Relaxed structures: Rh(001) on NaTaO3(001) (orthorhombic perovskite structure)

The metal film is strained to fit the substrate, and the learned potential PET-MAD placed it. DFT then relaxed the substrate's upper half and the film's two nearest planes, with the rest of the film rigid.

The interface (8 Na, 24 O, 24 Rh and 8 Ta atoms), relaxed in r2SCAN+rVV10:
64
Lattice="5.5038 0 0 0 7.7425 0 0 0 28.648" pbc="T T F"
O 1.671 0.068 5.5
O 1.671 3.806 5.5
Na 2.884 5.808 6.002
O 5.296 5.808 6.092
Na 2.881 1.936 6.284
O 5.274 1.937 6.453
Ta 0.219 3.908 6.546
Ta 0.219 7.707 6.546
O 3.812 4.049 7.518
O 3.812 7.566 7.518
O 1.047 4.083 8.182
O 1.047 7.533 8.182
O 2.613 1.936 8.829
Ta 2.897 0.017 9.145
Ta 2.897 3.856 9.145
Na 0.255 1.936 9.333
Na 5.495 5.808 9.321
O 2.808 5.807 9.508
O 4.342 0.29 10.346
O 4.342 3.581 10.346
O 1.591 0.263 10.797
O 1.591 3.609 10.797
O 0.085 5.807 11.634
Na 2.705 5.807 11.841
Na 2.963 1.937 11.891
Ta 0.119 0.014 11.976
Ta 0.119 3.858 11.976
O 5.354 1.936 12.318
O 3.857 4.172 13.019
O 3.857 7.442 13.018
O 1.186 4.038 13.55
O 1.186 7.578 13.551
O 2.721 1.936 14.418
Na 0.165 5.807 14.636
Na 0.285 1.936 14.669
Ta 2.939 3.874 14.665
Ta 2.939 7.74 14.664
O 2.576 5.808 15.109
O 4.647 0.025 15.449
O 4.649 3.849 15.45
Rh 2.058 5.805 17.232
Rh 2.043 0.647 17.346
Rh 2.042 3.221 17.346
Rh 4.785 0.647 17.356
Rh 4.784 3.22 17.356
Rh 4.832 5.805 17.464
Rh 0.632 1.934 19.208
Rh 3.412 1.934 19.209
Rh 0.707 4.518 19.212
Rh 3.413 4.515 19.229
Rh 0.707 7.092 19.212
Rh 3.414 7.095 19.229
Rh 2.045 0.643 21.127
Rh 4.796 0.643 21.127
Rh 2.045 3.224 21.127
Rh 4.796 3.224 21.127
Rh 2.045 5.805 21.127
Rh 4.796 5.805 21.127
Rh 0.669 1.934 23.021
Rh 3.42 1.934 23.021
Rh 0.669 4.514 23.021
Rh 3.42 4.514 23.021
Rh 0.669 7.095 23.021
Rh 3.42 7.095 23.021

The substrate's slab alone (8 Na, 24 O and 8 Ta atoms), relaxed in r2SCAN+rVV10:
40
Lattice="5.5038 0 0 0 7.7425 0 0 0 28.648" pbc="T T F"
O 1.671 0.068 5.5
O 1.671 3.806 5.5
Na 2.884 5.808 6.002
O 5.296 5.808 6.092
Na 2.881 1.936 6.284
O 5.274 1.937 6.453
Ta 0.219 3.908 6.546
Ta 0.219 7.707 6.546
O 3.812 4.049 7.518
O 3.812 7.566 7.518
O 1.047 4.083 8.182
O 1.047 7.533 8.182
O 2.613 1.936 8.829
Ta 2.897 0.017 9.145
Ta 2.897 3.856 9.145
Na 0.255 1.936 9.333
Na 5.495 5.808 9.321
O 2.808 5.807 9.508
O 4.342 0.29 10.346
O 4.342 3.581 10.346
O 1.609 0.236 10.83
O 1.609 3.636 10.83
O 0.004 5.806 11.639
Na 3 1.935 11.806
Na 2.758 5.806 11.805
Ta 0.135 0.009 12.004
Ta 0.134 3.861 12.004
O 5.371 1.935 12.289
O 3.779 4.06 12.96
O 3.779 7.552 12.96
O 1.031 4.051 13.641
O 1.031 7.561 13.641
Ta 2.949 3.903 14.597
Ta 2.949 7.708 14.597
O 2.495 1.935 14.695
Na 0.106 1.935 14.867
O 2.53 5.806 15.042
Na 0.108 5.806 15.151
O 4.395 0.067 15.649
O 4.395 3.802 15.649

The strained film alone (24 Rh atoms), relaxed in r2SCAN+rVV10:
24
Lattice="5.5038 0 0 0 7.7425 0 0 0 28.648" pbc="T T F"
Rh 0.628 0.32 17.706
Rh 3.38 0.32 17.706
Rh 0.628 2.901 17.706
Rh 3.38 2.901 17.706
Rh 0.628 5.482 17.706
Rh 3.38 5.482 17.706
Rh 2 1.611 19.551
Rh 4.752 1.611 19.551
Rh 2 4.192 19.551
Rh 4.752 4.192 19.551
Rh 2 6.773 19.551
Rh 4.752 6.773 19.551
Rh 0.623 0.321 21.45
Rh 3.375 0.321 21.45
Rh 0.623 2.902 21.45
Rh 3.375 2.902 21.45
Rh 0.623 5.483 21.45
Rh 3.375 5.483 21.45
Rh 1.999 1.611 23.344
Rh 4.751 1.611 23.344
Rh 1.999 4.192 23.344
Rh 4.751 4.192 23.344
Rh 1.999 6.773 23.344
Rh 4.751 6.773 23.344
